Tl2TeCl2Br4 (I4/m)

This crystal was modelled from Rb2TeCl2Br4 (I4/m; itself a constructed crystal) by replacing Rb by Tl.

We optimised the atoms and lattice with plane-wave PBEsol in our DFT code, keeping the symmetry. For comparison we relaxed it with the hybrid HSE06 (VASP), the machine-learned potential PET-OMat-S and r2SCAN (VASP).

Computing times, on virtual CPUs of a shared AMD EPYC server
Method | k-points | One run
PBEsol (our DFT code) | 5×5×5 | 23 s on 1 CPU
r2SCAN (VASP) | 5×5×5 | not given
rMGGAC (VASP) | 5×5×5 | not given
revPBE0 (VASP) | 2×2×2 | not given
HSE06 (VASP) | 2×2×2 | not given
PET-OMat-S | n/a | under 1 s on 1 CPU
One run is the wall time to compute the 9-atom cell from scratch, at fixed geometry with those k-points, plus any analysis of its bands, orbitals and charges, which differs between methods. Semilocal runs correct the energies, forces and stresses of revPBE0 (VASP) and HSE06 (VASP) for a coarse k-mesh, and a single run's time leaves them out.

A machine-learned potential finds that this structure, once disturbed, distorts and gains at least 7 meV per atom. Spin-orbit coupling is left out of the properties listed below, though the crystal holds Te and Tl. The formation energy's elemental references include the Br2 molecule. The HSE06 k-mesh is coarse, which can put its gap about 0.05 eV off.

Tetragonal, I4/m (No. 87), with a = 7.283 Å, c = 10.494 Å
Cl 4e (0, 0, 0.2422)
Br 8h (0.212, 0.304, 0)
Tl 4d (0, 1/2, 1/4)
Te 2a (0, 0, 0)

Tl has 8 Br at 3.36 to 4.02 Å; Te has 4 Br at 2.70 and 2 Cl at 2.54 Å.

Property | PBEsol | HSE06 | PET-OMat-S | r2SCAN
Band gap (eV) | 2.07 | 2.94 | n/a | 2.36
Formation energy (eV/atom) | −0.765 | −0.746 | −0.856 | −0.868
Volume per atom (Å³) | 30.92 | 33.82 | 35.07 | 32.44
Harmonic-mean electron mass (m_e) | 0.567 | 0.616 | n/a | 0.590
Harmonic-mean hole mass (m_e) | 2.44 | 2.16 | n/a | 2.25
Mean electronic permittivity | 5.27 | n/a | n/a | n/a

In PBEsol the gap is indirect; the valence edge is mainly Br p; the conduction edge is mainly Te p and Br p. revPBE0 typically makes a semiconductor's gap 0.6 eV too wide. The hybrid revPBE0 in the program VASP disagrees on the band gap, giving 3.87 eV.

At 0 K, PBEsol finds it unstable, with imaginary vibration at the zone centre (down to 28i cm⁻¹).